Relaxed crystal structures

KMnF3 (Pm-3m), relaxed in PBE:
{"group": "Pm-3m", "cell": {"a": 4.238}, "sites": [["K", "1a", 0, 0, 0], ["Mn", "1b", 0.5, 0.5, 0.5], ["F", "3c", 0, 0.5, 0.5]]}

NiMnF6 (R-3), relaxed in PBE:
{"group": "R-3", "cell": {"a": 5.043, "c": 13.23}, "sites": [["Ni", "3a", 0, 0, 0], ["Mn", "3b", 0, 0, 0.5], ["F", "18f", 0.2906, 0.3494, 0.0867]]}

MnF3 (Pm-3m), relaxed in PBE:
{"group": "Pm-3m", "cell": {"a": 3.866}, "sites": [["Mn", "1a", 0, 0, 0], ["F", "3d", 0.5, 0, 0]]}

Mn2F5 (P-1), relaxed in PBE:
{"group": "P-1", "cell": {"a": 5.304, "b": 5.473, "c": 7.591, "alpha": 106.65, "beta": 97.68, "gamma": 108.97}, "sites": [["Mn", "1a", 0, 0, 0], ["Mn", "1g", 0, 0.5, 0.5], ["Mn", "2i", 0.4685, 0.2436, 0.7722], ["F", "2i", 0.1359, 0.8924, 0.7398], ["F", "2i", 0.2182, 0.3776, 0.6458], ["F", "2i", 0.2692, 0.8929, 0.1168], ["F", "2i", 0.2912, 0.3509, 0.0385], ["F", "2i", 0.3097, 0.6917, 0.4209]]}

KMnCrF6 (F-43m), relaxed in PBE:
{"group": "F-43m", "cell": {"a": 8.101}, "sites": [["Mn", "4a", 0, 0, 0], ["Cr", "4b", 0.5, 0.5, 0.5], ["K", "4c", 0.25, 0.25, 0.25], ["F", "24f", 0.2593, 0, 0]]}

MnCrF5 (C2/c), relaxed in PBE:
{"group": "C2/c", "cell": {"a": 8.668, "b": 6.384, "c": 7.478, "beta": 115.58}, "sites": [["Cr", "4a", 0, 0, 0], ["Mn", "4e", 0, 0.5275, 0.25], ["F", "4e", 0, 0.9147, 0.25], ["F", "8f", 0.0154, 0.702, 0.9673], ["F", "8f", 0.7561, 0.971, 0.8722]]}

NiMn2F6 (P-31m), relaxed in PBE:
{"group": "P-31m", "cell": {"a": 5.351, "c": 4.508}, "sites": [["Ni", "1a", 0, 0, 0], ["Mn", "2d", "1/3", "2/3", 0.5], ["F", "6k", 0.3238, 0, 0.2542]]}

MnCrF6 (P-1), relaxed in PBE:
{"group": "P-1", "cell": {"a": 5.371, "b": 5.447, "c": 5.31, "alpha": 57.82, "beta": 57.44, "gamma": 56.02}, "sites": [["Mn", "1a", 0, 0, 0], ["Cr", "1h", 0.5, 0.5, 0.5], ["F", "2i", 0.7483, 0.1422, 0.3574], ["F", "2i", 0.3605, 0.7518, 0.1389], ["F", "2i", 0.1517, 0.3757, 0.7356]]}

MnOF (Pnma), relaxed in PBE:
{"group": "Pnma", "cell": {"a": 10.926, "b": 2.854, "c": 5.179}, "sites": [["Mn", "4c", 0.1604, 0.25, 1.0495], ["O", "4c", 0.7748, 0.25, 0.1327], ["F", "4c", 0.9411, 0.25, 0.8007]]}

LiMnF4 (P21/c), relaxed in PBE:
{"group": "P2_1/c", "cell": {"a": 5.503, "b": 4.712, "c": 5.817, "beta": 113.37}, "sites": [["Mn", "2a", 0, 0, 0], ["Li", "2d", 0.5, 0, 0.5], ["F", "4e", 0.8493, 0.2798, 0.1316], ["F", "4e", 0.3232, 0.1782, 0.145]]}
